Relaxed point defects in Ru4TeSe7 (P21)

Each is one defect in a periodic cell, named by the atoms that it adds and removes. Nearby atoms may have rearranged, and its site needn't be the most stable one. Unless it was free, the lattice is the bulk crystal's, which may come from another functional.

One interstitial Te atom (Ru32Se56Te9, charge +4), loosely relaxed in r2SCAN+rVV10:
97
Lattice="0.0814 0 -12.0316 -12.0328 0 0.0397 0.0407 12.03 -6.0158" pbc="T T T"
Se -8.271 11.328 -17.349
Se -2.248 11.271 -17.201
Ru -2.98 9.014 -16.494
Ru 0.051 11.983 -16.47
Ru -6.04 11.954 -16.378
Se -5.171 9.67 -15.791
Se -11.192 9.725 -15.731
Se -7.711 10.6 -14.735
Se -0.74 6.706 -14.273
Se -8.166 8.252 -14.34
Se -6.4 6.479 -14.176
Se -2.29 9.747 -14.226
Ru -0.033 8.983 -13.575
Ru -5.946 2.947 -13.459
Ru -8.856 5.962 -13.533
Ru -2.956 5.963 -13.455
Ru -5.928 8.979 -13.499
Ru -3.004 12.01 -13.464
Se -3.694 2.237 -12.75
Se -9.684 2.261 -12.799
Te -11.241 5.221 -12.75
Te -11.234 11.305 -12.777
Se -3.693 8.274 -12.739
Se -5.218 11.323 -12.721
Se -5.132 5.142 -12.65
Te -9.918 8.214 -12.555
Te -0.728 2.247 -11.243
Se -6.719 2.255 -11.171
Se -8.214 5.27 -11.195
Se -2.259 5.252 -11.164
Se -6.678 8.286 -11.174
Te -0.771 8.267 -11.208
Se -8.244 11.309 -11.208
Se -2.281 11.286 -11.169
Ru -8.975 2.996 -10.507
Ru -5.961 5.992 -10.467
Ru 0.042 5.966 -10.46
Ru -5.979 12.014 -10.471
Ru 0.033 11.97 -10.471
Ru -3.056 2.992 -10.448
Ru -8.949 9.019 -10.416
Ru -3.063 9.024 -10.447
Se -9.763 0.784 -9.785
Se -3.741 0.702 -9.727
Se -11.238 3.717 -9.728
Se -5.29 3.734 -9.724
Se -9.688 6.708 -9.715
Se -3.715 6.729 -9.731
Se -11.238 9.74 -9.701
Se -5.298 9.754 -9.739
Se -0.786 0.719 -8.244
Se -2.289 3.711 -8.196
Se -8.266 3.751 -8.208
Se -6.676 6.744 -8.207
Se -0.761 6.718 -8.245
Se -2.296 9.721 -8.19
Se -8.237 9.76 -8.182
Se -6.63 0.911 -8.098
Ru 0.005 2.968 -7.551
Ru -8.939 0.156 -7.518
Ru -5.977 3.075 -7.456
Ru -8.93 6.02 -7.488
Ru -3.016 5.998 -7.46
Ru -5.999 9.017 -7.468
Ru 0.02 8.968 -7.544
Ru -3.034 11.999 -7.443
Se -9.728 8.277 -6.799
Se -3.726 8.284 -6.763
Se -9.741 2.34 -6.745
Se -3.734 2.301 -6.736
Te -11.279 5.256 -6.747
Se -5.268 5.323 -6.746
Te -11.3 11.281 -6.733
Se -5.304 11.285 -6.726
Te -0.76 2.238 -5.231
Se -6.722 2.287 -5.165
Se -8.241 5.242 -5.221
Se -2.319 5.246 -5.177
Se -6.705 8.248 -5.238
Te -0.743 8.251 -5.23
Ru -8.991 2.998 -4.471
Ru -0.031 5.936 -4.463
Ru -5.984 5.971 -4.469
Ru -9 8.979 -4.525
Ru -3.077 3 -4.44
Se -9.816 6.591 -3.86
Se -9.748 0.713 -3.769
Se -3.763 0.711 -3.723
Se -11.274 3.685 -3.715
Se -5.317 3.698 -3.719
Se -3.722 6.704 -3.745
Se -6.731 0.706 -2.184
Se -0.822 0.69 -2.24
Se -8.281 3.655 -2.19
Se -2.321 3.687 -2.178
Ru -8.997 0.012 -1.509
Ru -0.023 2.938 -1.538

One interstitial Te atom (Ru32Se56Te9, charge +6), loosely relaxed in r2SCAN+rVV10:
97
Lattice="0.0814 0 -12.0316 -12.0328 0 0.0397 0.0407 12.03 -6.0158" pbc="T T T"
Se -8.172 11.335 -17.228
Se -2.223 11.309 -17.235
Ru -8.885 9.048 -16.487
Ru -2.963 9.051 -16.513
Ru 0.079 11.977 -16.516
Se -11.153 9.752 -15.763
Se -5.21 9.789 -15.795
Se -0.729 6.732 -14.299
Se -6.642 6.78 -14.255
Se -2.223 9.762 -14.254
Se -8.192 9.781 -14.223
Ru -8.893 6.029 -13.579
Ru 0.066 8.988 -13.603
Ru -5.959 3.022 -13.516
Ru -2.995 6.023 -13.505
Ru -5.932 9.072 -13.543
Se -9.675 2.254 -12.839
Se -3.699 2.288 -12.802
Te -11.268 5.274 -12.771
Se -5.242 5.3 -12.809
Se -9.643 8.284 -12.826
Se -3.686 8.332 -12.829
Te -11.232 11.312 -12.798
Se -5.228 11.347 -12.799
Se -8.2 5.006 -11.544
Te -0.718 2.247 -11.272
Se -2.37 5.235 -11.261
Te -0.803 8.286 -11.347
Se -6.532 8.448 -11.305
Se -6.668 2.258 -11.232
Se -2.284 11.335 -11.22
Se -8.227 11.35 -11.237
Ru -5.957 0.019 -10.501
Ru -8.95 2.976 -10.548
Ru -3.05 3.029 -10.493
Ru -5.957 6.048 -10.506
Ru -0.158 5.951 -10.518
Ru -8.881 8.975 -10.491
Ru -3.045 9.06 -10.489
Se -8.18 6.686 -9.883
Se -9.699 0.71 -9.793
Se -3.708 0.731 -9.78
Se -11.237 3.725 -9.774
Se -5.301 3.731 -9.768
Se -3.713 6.769 -9.766
Se -11.279 9.878 -9.849
Se -5.248 9.839 -9.732
Te -10.568 7.293 -9.192
Se -0.76 0.726 -8.291
Se -6.67 0.739 -8.228
Se -8.246 3.708 -8.231
Se -2.306 3.697 -8.215
Se -0.95 6.622 -8.18
Se -2.275 9.731 -8.233
Se -8.186 9.809 -8.205
Se -6.453 6.789 -7.996
Ru 0.035 2.97 -7.584
Ru -11.912 8.888 -7.62
Ru -8.931 0.023 -7.521
Ru -3.012 0.006 -7.495
Ru -5.993 3.02 -7.485
Ru -8.873 6.069 -7.542
Ru -5.944 9.079 -7.461
Ru -3.007 12.026 -7.495
Ru -3.085 5.99 -7.427
Se -9.706 2.277 -6.814
Se -3.737 2.274 -6.777
Te -11.256 11.29 -6.776
Se -5.268 11.359 -6.759
Te -11.259 5.217 -6.706
Se -3.716 8.323 -6.74
Se -9.575 8.38 -6.673
Se -5.236 5.19 -6.65
Te -0.763 2.294 -5.262
Se -6.727 2.293 -5.216
Se -8.271 5.292 -5.183
Se -2.323 5.283 -5.159
Se -6.683 8.343 -5.168
Te -0.711 8.278 -5.245
Ru -6.011 0.02 -4.483
Ru -0.015 0.007 -4.483
Ru -8.996 3.005 -4.528
Ru -3.081 3.032 -4.469
Ru -6.008 6.021 -4.471
Ru 0.014 5.976 -4.464
Se -9.731 0.741 -3.777
Se -3.755 0.752 -3.761
Se -9.743 6.757 -3.777
Se -3.749 6.764 -3.753
Se -11.261 3.715 -3.725
Se -5.336 3.737 -3.746
Se -0.803 0.72 -2.264
Se -8.296 3.702 -2.267
Se -6.709 0.754 -2.212
Se -2.329 3.72 -2.208
Ru -0.018 2.958 -1.555
Ru -8.966 0.019 -1.514

One interstitial Te atom (Ru32Se56Te9, charge +3, atomic moments summing to 0.9 μB), loosely relaxed in r2SCAN+rVV10:
97
Lattice="0.0814 0 -12.0316 -12.0328 0 0.0397 0.0407 12.03 -6.0158" pbc="T T T"
Se -2.062 11.197 -17.323
Se -8.142 11.323 -17.263
Ru -2.927 9.044 -16.518
Ru -11.885 11.992 -16.464
Se -11.105 9.748 -15.764
Se -5.211 9.752 -15.825
Se -6.596 6.778 -14.267
Se -0.656 6.752 -14.278
Se -2.162 9.736 -14.25
Se -8.169 9.764 -14.269
Ru -2.923 12.012 -13.552
Ru -5.909 3.052 -13.533
Ru -8.845 6.062 -13.544
Ru -2.926 6.058 -13.496
Ru -11.904 9.003 -13.546
Ru -5.915 9.048 -13.544
Se -3.656 2.309 -12.855
Se -9.598 2.305 -12.827
Te -11.164 5.296 -12.764
Se -5.203 5.356 -12.81
Se -9.603 8.32 -12.824
Se -3.659 8.339 -12.805
Te -11.155 11.297 -12.764
Se -5.21 11.268 -12.828
Se -6.659 2.285 -11.283
Te -0.633 2.26 -11.276
Se -8.19 5.335 -11.252
Te -0.648 8.297 -11.263
Se -6.645 8.358 -11.262
Se -2.224 5.339 -11.249
Se -8.176 11.334 -11.249
Se -2.198 11.306 -11.207
Ru -5.922 0.001 -10.561
Ru -2.996 3.045 -10.6
Ru -8.885 3.019 -10.542
Ru -5.949 6.095 -10.534
Ru -8.897 9.051 -10.534
Ru -2.979 9.074 -10.507
Ru -11.945 12.01 -10.453
Ru -11.947 5.99 -10.435
Se -3.619 0.526 -10.042
Se -5.337 3.858 -9.921
Se -9.631 0.739 -9.8
Se -11.107 3.734 -9.77
Se -9.634 6.766 -9.793
Se -3.688 6.816 -9.78
Se -11.156 9.765 -9.752
Se -5.242 9.795 -9.795
Se -6.643 0.728 -8.273
Se -0.669 0.722 -8.272
Se -3.742 2.281 -8.251
Te -1.951 4.031 -8.347
Se -0.662 6.804 -8.254
Se -8.195 9.784 -8.253
Se -8.209 3.78 -8.246
Se -6.628 6.794 -8.248
Se -2.208 9.75 -8.241
Ru -8.872 0.037 -7.534
Ru -11.859 2.983 -7.519
Ru -5.951 3.048 -7.543
Ru -8.867 6.065 -7.528
Ru -2.985 6.128 -7.476
Ru -11.933 9.018 -7.534
Ru -5.944 9.066 -7.525
Ru -2.935 12.013 -7.482
Se -9.607 2.28 -6.784
Se -5.223 5.345 -6.787
Se -9.634 8.33 -6.814
Se -3.703 8.368 -6.77
Te -11.178 11.314 -6.759
Se -5.234 11.321 -6.807
Te -11.163 5.307 -6.726
Se -4.137 1.922 -5.976
Se -6.779 2.338 -5.188
Te -0.698 2.291 -5.249
Se -8.219 5.331 -5.213
Se -2.272 5.323 -5.17
Se -6.68 8.323 -5.246
Te -0.672 8.282 -5.248
Ru -5.954 0.045 -4.497
Ru -8.963 3.037 -4.497
Ru -5.964 6.051 -4.499
Ru -8.935 9.041 -4.522
Ru -3.01 3.079 -4.351
Ru -11.981 5.988 -4.42
Se -9.678 0.747 -3.773
Se -9.677 6.761 -3.776
Se -3.711 6.78 -3.754
Se -11.215 3.744 -3.719
Se -5.301 3.821 -3.716
Se -3.679 0.702 -3.616
Se -0.718 0.735 -2.251
Se -6.664 0.774 -2.23
Se -8.259 3.774 -2.216
Se -2.226 3.793 -2.151
Ru -8.909 0.045 -1.518
Ru -11.987 2.992 -1.503

One interstitial Te atom (Ru32Se56Te9, charge +5, atomic moments summing to 0.9 μB), loosely relaxed in r2SCAN+rVV10:
97
Lattice="0.0814 0 -12.0316 -12.0328 0 0.0397 0.0407 12.03 -6.0158" pbc="T T T"
Se -8.172 11.331 -17.232
Se -2.222 11.306 -17.236
Ru -8.883 9.049 -16.49
Ru -2.966 9.05 -16.515
Ru 0.08 11.979 -16.519
Se -11.154 9.753 -15.766
Se -5.212 9.79 -15.8
Se -0.727 6.73 -14.294
Se -6.643 6.781 -14.255
Se -2.223 9.759 -14.255
Se -8.192 9.781 -14.228
Ru -8.896 6.031 -13.576
Ru 0.068 8.988 -13.604
Ru -5.963 3.021 -13.517
Ru -3 6.021 -13.506
Ru -5.928 9.073 -13.547
Se -9.679 2.257 -12.838
Se -3.705 2.285 -12.802
Te -11.261 5.28 -12.761
Se -5.24 5.302 -12.814
Se -9.643 8.292 -12.825
Se -3.684 8.33 -12.826
Te -11.232 11.312 -12.799
Se -5.227 11.346 -12.8
Se -8.186 5.019 -11.531
Te -0.723 2.25 -11.269
Se -2.369 5.235 -11.259
Te -0.796 8.292 -11.34
Se -6.541 8.446 -11.314
Se -6.678 2.259 -11.235
Se -2.281 11.333 -11.221
Se -8.223 11.355 -11.245
Ru -5.958 0.021 -10.505
Ru -8.959 2.977 -10.55
Ru -3.059 3.023 -10.496
Ru -5.949 6.036 -10.513
Ru -0.161 5.956 -10.509
Ru -8.878 9.017 -10.512
Ru -3.043 9.062 -10.489
Se -8.164 6.711 -9.874
Se -9.699 0.712 -9.794
Se -3.706 0.729 -9.779
Se -11.24 3.731 -9.773
Se -5.302 3.727 -9.771
Se -3.712 6.766 -9.769
Se -11.262 9.878 -9.838
Se -5.251 9.831 -9.737
Te -10.553 7.277 -9.207
Se -0.759 0.725 -8.294
Se -6.67 0.74 -8.232
Se -8.246 3.713 -8.233
Se -2.307 3.696 -8.218
Se -0.947 6.624 -8.184
Se -2.269 9.73 -8.235
Se -8.191 9.806 -8.21
Se -6.455 6.771 -7.989
Ru 0.033 2.972 -7.583
Ru -11.922 8.89 -7.613
Ru -8.931 0.026 -7.524
Ru -3.011 0.004 -7.494
Ru -5.996 3.018 -7.488
Ru -8.868 6.054 -7.509
Ru -5.946 9.072 -7.463
Ru -3.006 12.025 -7.495
Ru -3.078 5.989 -7.426
Se -9.705 2.279 -6.813
Se -3.738 2.273 -6.776
Te -11.256 11.284 -6.777
Se -5.268 11.354 -6.764
Te -11.257 5.221 -6.705
Se -3.716 8.319 -6.744
Se -9.589 8.362 -6.67
Se -5.23 5.187 -6.646
Te -0.762 2.293 -5.261
Se -6.729 2.292 -5.218
Se -8.269 5.288 -5.178
Se -2.321 5.283 -5.158
Se -6.686 8.338 -5.171
Te -0.715 8.279 -5.247
Ru -6.01 0.022 -4.483
Ru -0.017 0.007 -4.485
Ru -8.998 3.004 -4.524
Ru -3.081 3.032 -4.468
Ru -6.007 6.02 -4.464
Ru 0.01 5.978 -4.465
Se -9.732 0.741 -3.776
Se -3.756 0.75 -3.761
Se -9.745 6.757 -3.771
Se -3.75 6.765 -3.752
Se -11.263 3.719 -3.723
Se -5.336 3.737 -3.744
Se -0.801 0.721 -2.265
Se -8.3 3.707 -2.264
Se -6.711 0.753 -2.213
Se -2.332 3.72 -2.206
Ru -0.02 2.962 -1.551
Ru -8.966 0.017 -1.512

One interstitial Se atom (Ru32Se57Te8, charge +2), loosely relaxed in r2SCAN+rVV10:
97
Lattice="0.0814 0 -12.0316 -12.0328 0 0.0397 0.0407 12.03 -6.0158" pbc="T T T"
Se -8.079 11.087 -17.517
Se -2.296 11.292 -17.261
Ru -3.011 9.057 -16.508
Ru -0.074 11.983 -16.51
Se -11.191 9.76 -15.783
Se -5.241 9.774 -15.793
Se -6.632 6.782 -14.256
Se -0.713 6.763 -14.288
Se -8.204 9.761 -14.266
Se -2.249 9.757 -14.237
Ru 0.071 9.021 -13.592
Ru -5.93 3.085 -13.544
Ru -2.969 6.045 -13.505
Ru -8.891 6.061 -13.546
Ru -5.957 9.053 -13.515
Se -9.654 2.303 -12.826
Se -3.682 2.336 -12.814
Te -11.223 5.309 -12.776
Se -5.228 5.351 -12.8
Se -9.665 8.325 -12.832
Se -3.694 8.321 -12.794
Te -11.244 11.309 -12.751
Se -5.18 11.25 -12.667
Te -0.753 2.302 -11.289
Se -6.552 2.42 -11.32
Te -0.712 8.323 -11.267
Se -8.221 5.347 -11.247
Se -2.274 5.332 -11.216
Se -6.688 8.328 -11.241
Se -8.232 11.331 -11.223
Se -2.266 11.328 -11.184
Ru -5.863 0.014 -10.533
Ru -8.923 3.058 -10.539
Ru -3.033 3.074 -10.489
Ru 0.029 6.025 -10.494
Ru -5.968 6.06 -10.501
Ru -8.956 9.041 -10.546
Ru -3.038 9.075 -10.488
Ru 0.05 12.023 -10.476
Se -8.267 0.786 -9.865
Se -3.697 0.774 -9.768
Se -11.258 3.829 -9.754
Se -9.697 6.769 -9.793
Se -3.715 6.79 -9.774
Se -5.294 9.782 -9.762
Se -5.261 3.815 -9.746
Se -11.218 9.767 -9.743
Se -10.479 1.093 -9.34
Se -0.757 6.764 -8.272
Se -8.259 9.759 -8.281
Se -0.904 0.73 -8.213
Se -8.229 3.792 -8.22
Se -2.277 3.766 -8.222
Se -6.676 6.787 -8.233
Se -2.289 9.767 -8.224
Se -6.456 0.727 -8.039
Ru 0.01 3.01 -7.561
Ru 0.02 9.012 -7.566
Ru -8.898 0.05 -7.533
Ru -5.966 3.056 -7.475
Ru -3.015 6.045 -7.489
Ru -8.934 6.063 -7.53
Ru -6.005 9.06 -7.508
Ru -3.033 0.005 -7.44
Se -3.725 2.325 -6.752
Se -5.276 5.346 -6.773
Se -9.721 8.302 -6.823
Se -3.749 8.331 -6.78
Se -5.264 11.348 -6.801
Se -9.679 2.346 -6.734
Te -11.264 5.303 -6.75
Te -11.274 11.319 -6.734
Te -0.761 8.291 -5.251
Se -6.707 2.329 -5.193
Te -0.742 2.293 -5.236
Se -8.263 5.332 -5.216
Se -2.308 5.311 -5.197
Se -6.721 8.301 -5.225
Ru -6.01 0.03 -4.454
Ru -8.977 3.05 -4.496
Ru -3.065 3.058 -4.473
Ru -0.003 5.998 -4.467
Ru -6.007 6.055 -4.496
Ru -9.005 9.016 -4.536
Se -9.741 0.77 -3.784
Se -3.754 0.77 -3.751
Se -5.314 3.79 -3.776
Se -9.738 6.754 -3.776
Se -3.75 6.769 -3.76
Se -11.246 3.758 -3.728
Se -0.793 0.74 -2.247
Se -6.72 0.789 -2.221
Se -8.28 3.781 -2.221
Se -2.307 3.762 -2.215
Ru -0.009 2.998 -1.556
Ru -8.985 0.04 -1.548
Ru -3.069 0.03 -1.483

One interstitial Se atom (Ru32Se57Te8, charge +4), relaxed in r2SCAN+rVV10:
97
Lattice="0.0814 0 -12.0316 -12.0328 0 0.0397 0.0407 12.03 -6.0158" pbc="T T T"
Se -8.135 11.32 -17.243
Se -2.181 11.297 -17.241
Ru -8.847 9.04 -16.509
Ru -2.929 9.043 -16.522
Ru -11.911 11.972 -16.484
Se -11.119 9.742 -15.774
Se -5.178 9.778 -15.807
Se -0.68 6.723 -14.285
Se -6.6 6.775 -14.262
Se -2.183 9.748 -14.26
Se -8.159 9.769 -14.243
Ru -8.851 6.02 -13.585
Ru -11.924 8.981 -13.566
Ru -5.893 9.066 -13.551
Ru -2.956 6.015 -13.504
Ru -2.929 12.028 -13.514
Se -9.64 2.252 -12.842
Se -3.661 2.28 -12.804
Se -5.197 5.301 -12.813
Se -9.609 8.284 -12.831
Se -3.646 8.323 -12.827
Te -11.192 11.303 -12.799
Se -5.189 11.338 -12.806
Te -11.205 5.286 -12.744
Se -8.129 5.026 -11.524
Te -0.678 2.251 -11.265
Te -0.729 8.301 -11.313
Se -6.527 8.428 -11.316
Se -8.184 11.337 -11.25
Se -6.636 2.252 -11.244
Se -2.3 5.243 -11.247
Se -2.238 11.323 -11.225
Ru -8.916 2.968 -10.555
Ru -5.918 0.011 -10.514
Ru -3.015 3.017 -10.498
Ru -5.938 6.038 -10.508
Ru -0.075 5.988 -10.458
Ru -8.858 9.026 -10.529
Ru -3.006 9.058 -10.499
Ru 0.067 12.023 -10.502
Se -8.217 6.727 -9.872
Se -9.659 0.706 -9.799
Se -3.667 0.724 -9.783
Se -11.187 3.733 -9.766
Se -5.263 3.728 -9.78
Se -3.675 6.759 -9.777
Se -11.195 9.854 -9.827
Se -5.219 9.816 -9.75
Se -10.523 7.236 -9.221
Se -0.718 0.719 -8.296
Se -6.632 0.733 -8.241
Se -8.211 3.711 -8.243
Se -2.265 3.697 -8.223
Se -0.886 6.631 -8.192
Se -2.224 9.721 -8.248
Se -8.171 9.788 -8.221
Se -6.442 6.754 -8.017
Ru -11.878 8.868 -7.623
Ru -8.893 0.018 -7.532
Ru -11.96 2.969 -7.541
Ru -5.959 3.011 -7.499
Ru -8.856 6.049 -7.517
Ru -5.915 9.06 -7.477
Ru -2.963 12.019 -7.499
Ru -3.033 5.993 -7.439
Se -9.666 2.274 -6.817
Se -3.698 2.27 -6.781
Se -3.68 8.314 -6.756
Te -11.216 11.264 -6.782
Se -5.228 11.341 -6.775
Te -11.229 5.229 -6.713
Se -5.194 5.192 -6.666
Se -9.579 8.33 -6.698
Te -0.718 2.283 -5.26
Te -0.679 8.27 -5.26
Se -6.689 2.284 -5.227
Se -8.234 5.283 -5.201
Se -2.28 5.277 -5.164
Se -6.654 8.326 -5.187
Ru -5.971 0.015 -4.49
Ru -8.957 2.996 -4.53
Ru -3.039 3.024 -4.473
Ru -5.969 6.014 -4.474
Ru -11.985 5.971 -4.424
Se -9.693 0.729 -3.782
Se -3.716 0.74 -3.765
Se -5.296 3.732 -3.752
Se -9.705 6.749 -3.778
Se -3.711 6.755 -3.756
Se -11.222 3.715 -3.723
Se -0.755 0.714 -2.265
Se -8.258 3.702 -2.269
Se -6.672 0.745 -2.22
Se -2.293 3.718 -2.206
Ru -8.927 0.007 -1.517
Ru -12.011 2.963 -1.507
Ru -6.001 3.015 -1.492

One interstitial Se atom (Ru32Se57Te8, charge -2), loosely relaxed in r2SCAN+rVV10:
97
Lattice="0.0814 0 -12.0316 -12.0328 0 0.0397 0.0407 12.03 -6.0158" pbc="T T T"
Se -8.143 11.276 -17.263
Se -2.167 11.26 -17.245
Ru -2.951 9.027 -16.48
Ru -11.916 11.968 -16.437
Se -5.212 9.763 -15.813
Se -11.133 9.733 -15.725
Se -0.656 6.729 -14.274
Se -6.594 6.756 -14.26
Se -8.174 9.755 -14.281
Se -2.206 9.769 -14.226
Ru -5.938 9.035 -13.554
Ru -8.833 6.023 -13.536
Ru -2.916 6.008 -13.504
Ru -11.917 8.965 -13.517
Se -5.413 11.363 -12.985
Se -9.609 2.256 -12.799
Se -3.644 2.278 -12.776
Se -5.169 5.271 -12.785
Se -9.627 8.257 -12.796
Se -3.686 8.267 -12.767
Te -11.14 5.244 -12.744
Te -11.114 11.272 -12.739
Se -3.367 11.48 -11.414
Te -0.659 2.229 -11.262
Se -6.65 2.267 -11.293
Se -8.16 5.255 -11.253
Te -0.645 8.112 -11.272
Se -6.644 8.263 -11.264
Se -8.169 11.283 -11.253
Se -2.194 5.235 -11.221
Se -1.407 10.719 -10.844
Ru -5.945 0.005 -10.566
Ru -8.901 2.979 -10.525
Ru -2.982 3.009 -10.509
Ru -5.919 5.986 -10.517
Ru -8.877 8.988 -10.519
Ru -11.903 5.906 -10.408
Ru -3.043 8.815 -10.399
Se -3.7 0.746 -9.878
Se -9.679 0.718 -9.784
Se -5.238 3.741 -9.79
Se -9.631 6.708 -9.773
Se -11.151 3.676 -9.723
Se -3.703 6.662 -9.738
Se -11.031 9.679 -9.68
Se -5.278 9.712 -9.735
Se -6.728 0.827 -8.358
Se -8.208 3.754 -8.256
Se -0.757 0.695 -8.225
Se -2.209 3.732 -8.249
Se -0.693 6.709 -8.246
Se -6.64 6.75 -8.245
Se -8.179 9.745 -8.235
Se -2.224 9.693 -8.21
Ru -8.911 0.026 -7.554
Ru -3.129 0.123 -7.617
Ru -11.957 2.937 -7.516
Ru -5.959 3.045 -7.525
Ru -8.882 6.025 -7.52
Ru -2.962 5.995 -7.482
Ru -11.938 8.962 -7.511
Ru -5.963 9.013 -7.495
Ru -2.939 11.995 -7.5
Se -9.659 2.268 -6.789
Se -3.73 2.36 -6.811
Se -5.229 5.297 -6.764
Se -9.655 8.267 -6.775
Se -5.212 11.284 -6.786
Te -11.198 5.24 -6.727
Se -3.703 8.275 -6.731
Te -11.187 11.265 -6.717
Te -0.677 2.219 -5.22
Se -6.689 2.303 -5.249
Se -8.206 5.302 -5.232
Se -2.23 5.284 -5.204
Se -6.699 8.289 -5.225
Te -0.706 8.262 -5.23
Ru -6.046 0.038 -4.508
Ru -8.909 3.029 -4.511
Ru -2.998 3.068 -4.467
Ru -5.961 6.036 -4.488
Ru -8.96 9.01 -4.501
Ru -11.978 5.972 -4.413
Ru -11.712 0.021 -4.318
Se -5.26 3.798 -3.762
Se -9.553 0.798 -3.729
Se -11.187 3.736 -3.714
Se -9.689 6.747 -3.748
Se -3.711 6.757 -3.733
Se -3.825 0.962 -3.565
Se -6.684 0.738 -2.231
Se -0.696 0.728 -2.222
Se -8.202 3.758 -2.241
Se -2.225 3.756 -2.215
Ru -8.897 0.007 -1.49
Ru -11.979 2.963 -1.499
Ru -5.969 3.011 -1.508

One interstitial Se atom (Ru32Se57Te8, charge +3, atomic moments summing to 0.9 μB), loosely relaxed in r2SCAN+rVV10:
97
Lattice="0.0814 0 -12.0316 -12.0328 0 0.0397 0.0407 12.03 -6.0158" pbc="T T T"
Se -8.11 11.074 -17.534
Se -2.3 11.293 -17.26
Ru -3.015 9.063 -16.511
Ru -0.065 11.999 -16.499
Se -11.189 9.764 -15.782
Se -5.254 9.773 -15.79
Se -6.63 6.781 -14.254
Se -0.712 6.763 -14.296
Se -8.206 9.757 -14.261
Se -2.256 9.749 -14.238
Ru 0.071 9.019 -13.593
Ru -5.93 3.083 -13.547
Ru -2.967 6.048 -13.505
Ru -8.888 6.062 -13.542
Ru -5.957 9.056 -13.51
Se -9.651 2.303 -12.829
Se -3.683 2.337 -12.816
Te -11.225 5.311 -12.783
Se -5.226 5.352 -12.802
Se -9.666 8.323 -12.831
Se -3.695 8.321 -12.792
Se -5.183 11.245 -12.672
Te -11.239 11.297 -12.741
Te -0.755 2.309 -11.297
Se -6.555 2.434 -11.318
Te -0.716 8.323 -11.268
Se -8.22 5.347 -11.243
Se -2.273 5.331 -11.217
Se -6.689 8.328 -11.239
Se -8.234 11.331 -11.222
Se -2.272 11.325 -11.18
Ru -5.921 0.037 -10.515
Ru -8.906 3.038 -10.532
Ru -3.038 3.069 -10.487
Ru 0.031 6.028 -10.497
Ru -5.966 6.06 -10.502
Ru -8.956 9.041 -10.546
Ru -3.04 9.073 -10.484
Ru 0.047 12.019 -10.474
Se -8.253 0.76 -9.872
Se -3.703 0.774 -9.765
Se -11.248 3.841 -9.776
Se -9.693 6.769 -9.794
Se -3.712 6.787 -9.775
Se -5.297 9.78 -9.763
Se -5.258 3.825 -9.746
Se -11.22 9.762 -9.743
Se -10.508 1.143 -9.306
Se -0.753 6.759 -8.274
Se -8.26 9.754 -8.284
Se -0.908 0.703 -8.205
Se -8.223 3.793 -8.216
Se -2.272 3.756 -8.226
Se -6.672 6.787 -8.233
Se -2.29 9.765 -8.22
Se -6.466 0.752 -8.022
Ru 0.042 2.973 -7.59
Ru 0.022 9.009 -7.566
Ru -8.895 0.054 -7.533
Ru -5.96 3.066 -7.474
Ru -3.01 6.044 -7.489
Ru -8.929 6.059 -7.53
Ru -6.006 9.06 -7.507
Ru -3.049 0.003 -7.439
Se -3.721 2.327 -6.75
Te -11.258 5.294 -6.76
Se -5.271 5.352 -6.772
Se -9.719 8.298 -6.825
Se -3.748 8.33 -6.783
Se -5.273 11.346 -6.798
Se -9.661 2.344 -6.722
Te -11.281 11.322 -6.737
Se -6.704 2.338 -5.189
Te -0.731 2.29 -5.242
Se -8.259 5.333 -5.213
Se -2.304 5.313 -5.199
Se -6.72 8.299 -5.225
Te -0.762 8.296 -5.25
Ru -6.009 0.031 -4.464
Ru -8.976 3.051 -4.489
Ru -3.057 3.059 -4.476
Ru 0 5.999 -4.478
Ru -6.002 6.057 -4.495
Ru -9.002 9.014 -4.536
Se -9.744 0.767 -3.784
Se -3.753 0.772 -3.751
Se -5.307 3.792 -3.776
Se -9.736 6.751 -3.775
Se -3.748 6.771 -3.76
Se -11.245 3.76 -3.732
Se -0.799 0.74 -2.248
Se -6.723 0.792 -2.227
Se -8.279 3.783 -2.218
Se -2.307 3.765 -2.216
Ru -8.979 0.041 -1.551
Ru -0.011 2.997 -1.562
Ru -3.076 0.03 -1.476
